Relaxed structures from a DFT study of F on O's site in amorphous Ga-Zn oxide (Ga:Zn = 2:1)

They can include metastable forms and reference structures, such as a clean host or a free molecule. Learned potentials proposed many of the starting structures, and made any amorphous part.

A periodic cell (FGa48O95Zn24, charge +1), relaxed in r2SCAN:
168
Lattice="12.9038 0 0 0 12.9038 0 0 0 12.9038" pbc="T T T"
O 6.674 6.296 0.059
Zn 9.989 9.169 0.085
O 9.036 0.255 0.195
Ga 5.6 2.684 0.155
O 10.921 2.701 0.164
Zn 2.516 4.637 0.208
Ga 9.13 3.292 0.337
Ga 12.181 10.873 0.307
O 5.818 0.718 0.369
O 9.402 5.125 0.362
Ga 4.764 9.333 0.48
O 0.8 3.699 0.599
O 4.31 11.084 0.585
O 3.771 3.054 0.755
O 1.814 0.716 1.044
O 11.528 12.504 1.104
O 9.039 10.457 1.181
O 11.931 6.204 1.258
O 6.399 8.954 1.308
O 11.63 9.388 1.292
Ga 9.714 12.104 1.549
Ga 1.901 7.715 1.56
O 3.66 8.359 1.631
Ga 5.232 12.293 1.593
Ga 6.986 7.175 1.691
O 8.802 7.363 1.72
O 2.027 5.893 1.792
Ga 10.176 6.177 1.916
Zn 12.877 0.765 1.992
O 5.989 3.12 1.972
O 8.981 2.601 2.065
Zn 0.308 4.85 2.085
Ga 7.598 10.047 2.142
O 6.8 11.73 2.411
Ga 4.207 3.309 2.533
Ga 2.54 0.569 2.748
Zn 10.687 3.049 2.696
O 1.001 8.58 2.914
O 12.354 2.365 3.023
Ga 7.483 2.964 3.045
Ga 12.118 9.068 3.004
O 4.074 12.503 3.024
O 5.932 6.925 3.139
O 10.369 4.913 3.239
Ga 4.522 8.08 3.296
O 9.406 12.335 3.33
O 0.971 12.831 3.441
O 3.091 2.198 3.501
O 4.176 4.713 3.625
O 10.921 7.734 3.596
O 8.02 9.384 3.829
Ga 7.665 12.624 3.84
O 7.626 4.539 3.926
Zn 2.48 5.564 3.863
O 7.14 1.439 4.037
O 0.625 4.774 4.028
O 5.038 9.707 4.018
O 11.963 10.596 4.082
O 3.123 7.41 4.293
Zn 5.863 5.302 4.365
Zn 3.792 11.209 4.536
Ga 0.185 3.024 4.592
Ga 9.411 8.275 4.554
Zn 12.184 6.323 4.695
Zn 10.266 11.205 4.749
Ga 9.275 5.11 4.804
Ga 1.768 8.721 4.798
O 1.918 10.604 4.777
Ga 0.421 11.706 4.769
Ga 6.595 9.896 4.988
O 8.514 6.795 5.062
O 7.117 11.633 5.307
Ga 3.06 2.346 5.411
O 0.475 7.579 5.398
O 1.318 1.834 5.483
Zn 6.181 1.797 5.649
O 10.902 5.562 5.836
O 4.331 1.182 5.923
O 9.865 9.487 5.899
O 12.069 2.871 6.112
O 9.191 3.692 6.144
O 5.269 6.169 6.099
O 9.569 12.343 6.11
O 6.22 3.606 6.19
O 3.047 4.005 6.166
O 12.525 12.568 6.243
Zn 7.06 6.903 6.308
Zn 3.694 7.169 6.38
O 6.614 8.789 6.433
O 4.409 11.303 6.445
O 2.714 8.809 6.523
Ga 10.908 4.052 6.88
Ga 0.227 1.363 6.986
Ga 7.934 12.256 7.029
Zn 4.815 4.5 7.1
Ga 4.913 0.004 7.246
O 6.668 0.683 7.192
Ga 7.702 3.893 7.19
Zn 0.757 7.355 7.312
Ga 10.797 12.653 7.422
O 2.38 6.383 7.539
Ga 10.724 9.45 7.483
Ga 3.314 10.21 7.477
O 7.611 5.682 7.722
O 12.456 8.888 7.715
Ga 2.305 4.618 7.783
O 11.516 1.297 8.081
Ga 6.348 9.345 8.132
O 7.06 11.034 8.217
O 1.422 1.181 8.397
O 2.046 11.143 8.374
O 11.203 11.091 8.376
O 9.041 0.026 8.52
O 0.789 3.979 8.501
Zn 0.31 10.523 8.534
O 10.857 4.255 8.715
O 4.581 9.369 8.689
O 7.796 3.083 8.807
O 3.843 4.098 8.755
O 4.406 0.057 8.96
O 12.712 6.582 8.983
O 10.201 8.511 9.055
O 7.28 8.175 9.277
Zn 2.487 12.752 9.337
Ga 8.283 1.432 9.383
Ga 7.168 6.258 9.375
Ga 12.436 4.866 9.519
Ga 11.985 8.121 9.554
Zn 1.454 2.527 9.714
Zn 9.256 4.042 9.821
Ga 11.314 1.63 9.851
Ga 7.192 11.519 10.037
O 5.609 5.84 10.153
Ga 8.779 8.829 10.212
O 0.245 9.378 10.204
Zn 10.559 11.387 10.323
O 8.738 10.638 10.422
O 9.638 2.199 10.471
O 8.506 5.65 10.513
Ga 4.511 9.73 10.512
O 7.166 0.441 10.586
Zn 4.776 0.971 10.565
O 12.534 2.775 10.601
Ga 4.061 4.113 10.584
O 11.489 0.101 10.829
O 5.815 10.871 10.967
O 5.182 2.736 11.236
O 2.42 3.281 11.153
O 2.902 10.155 11.192
O 2.968 0.373 11.265
O 12.392 5.214 11.424
F 11.439 7.673 11.451
Ga 1.312 9.406 11.648
Ga 5.215 6.559 11.776
O 4.838 8.359 11.812
O 8.842 8.067 11.877
O 11.019 10.438 11.905
O 3.82 5.411 11.956
Ga 8.432 6.308 12.227
Ga 12.395 3.543 12.267
Ga 7.484 0.819 12.4
Zn 10.804 0.812 12.429
Zn 2.47 1.872 12.526
O 7.552 2.688 12.522
Ga 12.568 6.685 12.518
Zn 2.695 11.804 12.482
O 1.146 7.806 12.702
O 1.046 10.774 12.885

A periodic cell (FGa48O95Zn24, charge +1), relaxed in HSE06:
168
Lattice="12.9038 0 0 0 12.9038 0 0 0 12.9038" pbc="T T T"
O 6.677 6.305 0.048
Zn 9.986 9.185 0.086
O 9.029 0.259 0.21
Ga 5.596 2.668 0.166
O 10.909 2.703 0.151
Zn 2.516 4.626 0.203
Ga 9.123 3.273 0.34
O 9.379 5.108 0.342
Ga 12.186 10.882 0.309
O 5.819 0.707 0.376
Ga 4.769 9.325 0.475
O 0.778 3.723 0.591
O 4.328 11.076 0.572
O 3.771 3.049 0.763
O 1.792 0.742 1.073
O 11.524 12.505 1.106
O 11.902 6.199 1.235
O 9.019 10.466 1.172
O 6.4 8.958 1.309
O 11.619 9.43 1.317
Ga 9.714 12.098 1.548
Ga 1.894 7.732 1.556
O 3.652 8.376 1.628
Ga 5.229 12.284 1.594
Ga 6.988 7.18 1.677
O 8.802 7.342 1.719
O 2.018 5.911 1.778
Ga 10.145 6.126 1.869
Zn 12.87 0.766 2.02
O 5.98 3.103 1.98
O 8.968 2.61 2.071
Zn 0.3 4.872 2.076
Ga 7.593 10.052 2.147
O 6.791 11.727 2.421
Ga 4.202 3.297 2.538
Zn 10.661 3.04 2.738
Ga 2.537 0.569 2.756
O 0.995 8.582 2.916
Ga 12.119 9.091 3.017
O 4.06 12.487 3.009
O 12.326 2.356 3.056
Ga 7.472 2.961 3.052
O 5.916 6.925 3.105
O 10.342 4.914 3.228
Ga 4.523 8.089 3.284
O 9.396 12.324 3.324
O 3.111 2.182 3.516
O 0.977 12.834 3.46
O 4.158 4.706 3.615
O 10.939 7.77 3.633
Zn 2.472 5.585 3.829
O 8.022 9.379 3.824
Ga 7.663 12.621 3.842
O 7.61 4.53 3.937
O 7.145 1.434 4.04
O 0.617 4.777 4.014
O 5.049 9.702 4.022
O 11.969 10.61 4.101
Zn 5.844 5.317 4.34
O 3.129 7.421 4.282
Zn 3.793 11.198 4.536
Ga 0.179 3.04 4.599
Ga 9.416 8.279 4.562
Zn 12.174 6.358 4.697
Ga 9.264 5.12 4.799
Ga 1.775 8.721 4.801
O 1.916 10.6 4.78
Zn 10.266 11.215 4.755
Ga 0.427 11.71 4.781
Ga 6.606 9.89 4.987
O 8.512 6.803 5.057
O 7.135 11.621 5.305
Ga 3.056 2.347 5.423
O 0.507 7.565 5.407
O 1.312 1.856 5.487
Zn 6.179 1.788 5.653
O 10.896 5.562 5.817
O 4.326 1.183 5.927
O 9.86 9.494 5.906
O 12.078 2.89 6.127
O 9.193 3.707 6.14
O 5.277 6.164 6.085
O 9.574 12.354 6.117
O 6.226 3.585 6.215
O 3.054 3.991 6.198
Zn 7.063 6.904 6.314
O 12.535 12.575 6.251
Zn 3.699 7.164 6.376
O 6.616 8.792 6.435
O 4.406 11.308 6.449
O 2.734 8.814 6.517
Ga 10.905 4.066 6.871
Ga 0.224 1.369 6.986
Ga 7.94 12.255 7.031
Zn 4.821 4.494 7.098
Ga 4.911 0.007 7.241
O 6.665 0.663 7.183
Ga 7.708 3.891 7.189
Zn 0.779 7.362 7.319
Ga 10.797 12.66 7.428
Ga 10.727 9.46 7.481
Ga 3.325 10.207 7.478
O 2.403 6.387 7.556
O 7.608 5.676 7.723
O 12.454 8.895 7.706
Ga 2.325 4.627 7.806
O 11.516 1.297 8.085
Ga 6.361 9.349 8.131
O 7.082 11.028 8.221
O 1.41 1.195 8.4
O 2.058 11.131 8.379
O 11.205 11.097 8.37
O 9.041 0.029 8.518
O 0.807 4.008 8.53
Zn 0.316 10.521 8.528
O 10.868 4.281 8.703
O 4.596 9.367 8.684
O 7.818 3.07 8.796
O 3.854 4.108 8.774
O 4.398 0.086 8.948
O 12.719 6.601 8.978
O 10.206 8.523 9.05
O 7.298 8.178 9.267
Zn 2.486 12.764 9.309
Ga 8.295 1.429 9.393
Ga 7.178 6.265 9.37
Ga 12.437 4.894 9.508
Ga 11.985 8.133 9.539
Zn 1.432 2.541 9.724
Zn 9.266 4.043 9.8
Ga 11.315 1.621 9.855
Ga 7.202 11.513 10.038
O 5.623 5.863 10.145
Ga 8.787 8.825 10.212
O 0.247 9.376 10.195
Zn 10.563 11.377 10.324
O 8.739 10.629 10.432
O 9.645 2.203 10.465
O 8.508 5.648 10.503
Ga 4.519 9.707 10.506
O 7.187 0.429 10.593
Zn 4.76 0.963 10.571
O 12.53 2.755 10.615
Ga 4.052 4.091 10.598
O 11.472 0.099 10.834
O 5.812 10.863 10.94
O 2.424 3.262 11.168
O 2.911 10.107 11.198
O 2.962 0.357 11.268
O 5.178 2.724 11.25
O 12.39 5.21 11.41
F 11.451 7.668 11.436
Ga 1.303 9.395 11.64
Ga 5.217 6.551 11.765
O 4.855 8.351 11.814
O 3.829 5.401 11.95
O 8.859 8.056 11.87
O 11.034 10.432 11.908
Ga 8.424 6.305 12.209
Ga 12.381 3.545 12.26
Ga 7.48 0.811 12.405
Zn 10.796 0.81 12.436
Zn 2.715 11.762 12.448
Zn 2.469 1.849 12.536
O 7.545 2.674 12.534
Ga 12.563 6.677 12.507
O 1.128 7.807 12.704
O 1.043 10.771 12.863

A periodic cell (FGa48O95Zn24, charge -1), relaxed in r2SCAN:
168
Lattice="12.9038 0 0 0 12.9038 0 0 0 12.9038" pbc="T T T"
O 6.613 6.305 0.015
Ga 5.602 2.645 0.169
O 10.894 2.799 0.215
Zn 2.509 4.685 0.181
Ga 9.087 3.324 0.338
O 9.294 5.151 0.279
Ga 12.207 11.049 0.274
O 9.055 0.194 0.39
O 5.812 0.69 0.409
O 0.898 3.554 0.531
Ga 4.695 9.341 0.478
O 4.29 11.104 0.588
O 3.779 3.076 0.744
F 10.988 7.887 0.738
O 11.931 5.724 0.955
O 8.811 10.478 0.959
O 11.598 12.722 0.973
O 1.874 0.657 1.07
O 6.303 8.912 1.336
Ga 1.791 7.735 1.516
O 3.566 8.399 1.618
Ga 9.93 11.834 1.598
Ga 5.22 12.276 1.632
Ga 10.224 6.23 1.7
Ga 6.936 7.124 1.688
O 2.014 5.916 1.78
O 8.71 7.298 1.825
O 11.337 10.346 1.766
Zn 0.005 0.803 2.002
O 5.967 3.093 2.001
Zn 0.354 4.766 2.005
O 8.985 2.686 2.082
Ga 7.55 10.004 2.113
Ga 4.172 3.317 2.527
O 6.763 11.684 2.46
Zn 10.75 3.197 2.555
Ga 2.539 0.533 2.795
O 0.873 8.63 2.863
O 12.329 2.365 3.025
Ga 7.481 2.951 3.055
O 10.352 5.032 3.142
O 5.833 6.885 3.1
Ga 12.057 9.283 3.064
O 4.076 12.48 3.071
Ga 4.486 8.11 3.249
O 9.446 12.131 3.346
O 3.097 2.174 3.51
O 0.954 12.818 3.479
O 4.094 4.697 3.648
O 10.956 7.866 3.616
O 8.013 9.378 3.805
Ga 7.732 12.57 3.815
O 7.568 4.537 3.929
Zn 2.408 5.631 3.856
O 7.2 1.391 4.023
O 0.611 4.73 3.96
O 5.045 9.712 4.002
Zn 5.797 5.298 4.336
O 3.108 7.458 4.263
O 12.014 10.552 4.425
Ga 0.168 3.02 4.583
Zn 12.144 6.366 4.595
Ga 9.406 8.285 4.558
Zn 3.805 11.178 4.564
Ga 9.247 5.14 4.703
Ga 1.721 8.72 4.814
O 1.935 10.598 4.774
Zn 10.255 11.141 4.878
Ga 0.452 11.734 4.88
O 8.488 6.807 5.043
Ga 6.606 9.9 4.968
O 0.665 7.321 5.334
O 7.171 11.616 5.317
Ga 3.046 2.364 5.419
O 1.308 1.845 5.484
Zn 6.168 1.725 5.596
O 10.879 5.565 5.74
O 4.305 1.178 5.934
O 9.787 9.431 5.998
O 12.073 2.88 6.13
O 9.174 3.697 6.064
O 5.229 6.147 6.081
O 6.195 3.526 6.185
O 3.02 4.01 6.2
O 9.603 12.389 6.158
Zn 7.022 6.89 6.267
O 12.566 12.619 6.329
Zn 3.638 7.139 6.368
O 6.548 8.778 6.401
O 2.73 8.818 6.515
O 4.429 11.308 6.469
Ga 10.873 4.073 6.803
Ga 0.232 1.41 7.026
Ga 7.702 3.82 7.144
Zn 4.814 4.471 7.078
Ga 7.959 12.26 7.054
O 6.659 0.658 7.172
O 12.644 9.106 7.218
Ga 4.903 0.019 7.273
Zn 0.72 7.423 7.322
Ga 10.881 9.351 7.481
Ga 3.315 10.212 7.482
Ga 10.842 12.618 7.488
O 2.359 6.415 7.612
O 7.553 5.615 7.656
Ga 2.305 4.642 7.822
Ga 6.334 9.359 8.097
O 11.541 1.277 8.162
O 7.106 11.013 8.241
O 1.478 1.26 8.387
O 11.221 11.041 8.408
O 2.071 11.163 8.387
Zn 0.365 10.401 8.487
O 9.04 0 8.566
O 0.773 4.022 8.551
O 10.858 4.287 8.63
O 4.584 9.388 8.698
O 7.872 3.024 8.77
O 3.865 4.108 8.75
O 12.55 6.755 8.853
O 4.402 0.088 8.99
O 10.348 8.493 9.097
O 7.298 8.128 9.151
Ga 7.125 6.216 9.297
Zn 2.461 12.781 9.343
Ga 12.397 5.038 9.379
Ga 8.357 1.414 9.475
Zn 1.416 2.563 9.766
Zn 9.312 4.034 9.769
Ga 11.375 1.525 9.949
O 5.572 5.877 10.12
Ga 11.897 7.935 10.144
Ga 8.796 8.762 10.065
O 0.287 9.291 10.117
Ga 7.264 11.505 10.066
Zn 10.614 11.229 10.327
O 8.442 5.59 10.433
O 9.711 2.237 10.511
Ga 4.493 9.8 10.51
O 8.768 10.545 10.462
Zn 4.681 1.038 10.59
Ga 4.079 4.136 10.582
O 7.283 0.397 10.679
O 12.669 2.419 10.853
O 11.304 12.896 10.919
O 5.842 10.884 10.956
O 2.474 3.313 11.136
O 5.216 2.761 11.238
O 12.313 5.112 11.243
O 2.881 10.196 11.199
O 2.899 0.422 11.274
Ga 1.284 9.401 11.628
Ga 5.173 6.611 11.737
O 8.82 7.991 11.726
O 4.809 8.403 11.79
O 3.799 5.458 11.929
O 11.185 10.243 11.907
Ga 8.332 6.281 12.127
Ga 12.388 3.585 12.263
Ga 12.232 6.821 12.304
Ga 7.53 0.723 12.524
Zn 10.693 0.913 12.482
Zn 2.663 11.861 12.517
Zn 2.344 1.953 12.573
O 7.546 2.613 12.556
O 1.029 7.857 12.714
Zn 9.806 9.252 12.825
O 1.041 10.78 12.876

A periodic cell (FGa48O95Zn24, charge -1), relaxed in HSE06:
168
Lattice="12.9038 0 0 0 12.9038 0 0 0 12.9038" pbc="T T T"
O 6.612 6.317 0
Ga 5.6 2.63 0.173
O 10.882 2.795 0.206
Zn 2.513 4.68 0.173
Ga 9.08 3.31 0.338
O 9.276 5.134 0.263
Ga 12.207 11.045 0.279
O 9.052 0.184 0.394
O 5.819 0.681 0.415
O 0.888 3.566 0.517
Ga 4.699 9.339 0.476
O 4.302 11.1 0.58
O 3.781 3.073 0.747
F 10.993 7.876 0.755
O 11.91 5.706 0.936
O 8.821 10.466 0.977
O 11.597 12.713 0.983
O 1.859 0.672 1.092
O 6.306 8.921 1.337
Ga 1.79 7.748 1.517
O 3.563 8.413 1.618
Ga 9.932 11.829 1.602
Ga 5.221 12.268 1.632
Ga 10.202 6.195 1.674
Ga 6.932 7.132 1.67
O 2.008 5.929 1.766
O 8.704 7.276 1.8
O 11.347 10.346 1.772
Zn 0 0.798 2.024
O 5.962 3.078 2.003
Zn 0.353 4.777 1.99
O 8.969 2.683 2.08
Ga 7.552 10.007 2.121
Ga 4.172 3.303 2.527
O 6.76 11.68 2.464
Zn 10.727 3.182 2.573
Ga 2.54 0.532 2.8
O 0.87 8.63 2.866
O 12.312 2.364 3.041
Ga 7.472 2.946 3.058
O 10.325 5.025 3.127
O 5.822 6.887 3.069
Ga 12.061 9.291 3.073
O 4.067 12.466 3.058
Ga 4.485 8.115 3.243
O 9.438 12.131 3.343
O 3.117 2.161 3.52
O 0.962 12.826 3.499
O 4.085 4.69 3.632
O 10.962 7.888 3.646
Zn 2.407 5.638 3.826
O 8.016 9.371 3.806
Ga 7.73 12.568 3.816
O 7.556 4.526 3.936
O 0.607 4.733 3.946
O 7.199 1.386 4.024
O 5.053 9.703 4.011
Zn 5.784 5.311 4.312
O 3.11 7.463 4.254
O 12.014 10.568 4.421
Ga 0.16 3.034 4.584
Zn 12.145 6.395 4.607
Ga 9.41 8.288 4.577
Zn 3.804 11.168 4.564
Ga 9.239 5.144 4.694
Ga 1.731 8.721 4.82
O 1.93 10.595 4.775
Zn 10.255 11.151 4.881
Ga 0.454 11.735 4.885
O 8.488 6.81 5.041
Ga 6.615 9.894 4.969
O 0.675 7.331 5.343
O 7.185 11.605 5.314
Ga 3.043 2.366 5.425
O 1.303 1.872 5.487
Zn 6.17 1.72 5.602
O 10.877 5.561 5.718
O 4.302 1.186 5.938
O 9.796 9.433 6.008
O 12.072 2.89 6.133
O 9.174 3.712 6.061
O 5.237 6.147 6.066
O 6.204 3.511 6.208
O 3.029 4.003 6.219
O 9.605 12.391 6.167
Zn 7.027 6.893 6.276
O 12.571 12.625 6.33
Zn 3.643 7.137 6.364
O 6.557 8.783 6.408
O 2.755 8.827 6.504
O 4.419 11.318 6.474
Ga 10.87 4.083 6.793
Ga 0.224 1.415 7.02
Ga 7.708 3.823 7.147
Zn 4.82 4.47 7.072
Ga 7.962 12.259 7.056
O 6.655 0.639 7.164
O 12.645 9.112 7.226
Ga 4.897 0.026 7.269
Zn 0.728 7.428 7.33
Ga 10.888 9.361 7.489
Ga 3.325 10.212 7.486
Ga 10.84 12.623 7.494
O 2.371 6.421 7.615
O 7.548 5.614 7.661
Ga 2.32 4.654 7.832
Ga 6.347 9.364 8.102
O 11.541 1.276 8.165
O 7.119 11.011 8.245
O 1.459 1.272 8.387
O 11.224 11.048 8.409
O 2.082 11.149 8.399
Zn 0.37 10.398 8.496
O 9.04 0.007 8.561
O 0.787 4.05 8.563
O 10.862 4.308 8.614
O 4.598 9.391 8.697
O 7.887 3.014 8.761
O 3.872 4.127 8.761
O 12.548 6.762 8.854
O 4.387 0.123 8.977
O 7.317 8.133 9.145
O 10.355 8.503 9.101
Ga 7.136 6.225 9.297
Zn 2.453 12.793 9.318
Ga 12.395 5.05 9.375
Ga 8.366 1.412 9.48
Zn 1.392 2.58 9.768
Zn 9.318 4.035 9.752
Ga 11.373 1.523 9.95
O 5.582 5.904 10.109
Ga 11.9 7.939 10.142
Ga 8.806 8.762 10.068
O 0.286 9.292 10.125
Ga 7.27 11.501 10.068
Zn 10.615 11.229 10.334
O 8.441 5.587 10.43
O 9.716 2.241 10.501
Ga 4.496 9.784 10.509
O 8.769 10.54 10.462
Zn 4.647 1.045 10.594
Ga 4.073 4.124 10.587
O 7.308 0.385 10.685
O 12.657 2.419 10.859
O 5.84 10.877 10.935
O 11.297 12.901 10.92
O 2.479 3.295 11.137
O 5.213 2.757 11.246
O 12.307 5.11 11.234
O 2.888 10.162 11.21
O 2.883 0.412 11.277
Ga 1.281 9.391 11.631
Ga 5.173 6.609 11.725
O 8.836 7.981 11.719
O 4.818 8.399 11.795
O 3.805 5.453 11.916
O 11.182 10.246 11.917
Ga 8.328 6.279 12.119
Ga 12.374 3.59 12.26
Ga 12.228 6.817 12.303
Ga 7.532 0.715 12.527
Zn 10.694 0.902 12.492
Zn 2.67 11.835 12.497
Zn 2.333 1.943 12.582
O 7.542 2.599 12.563
O 1.026 7.858 12.72
Zn 9.814 9.24 12.836
O 1.035 10.778 12.862
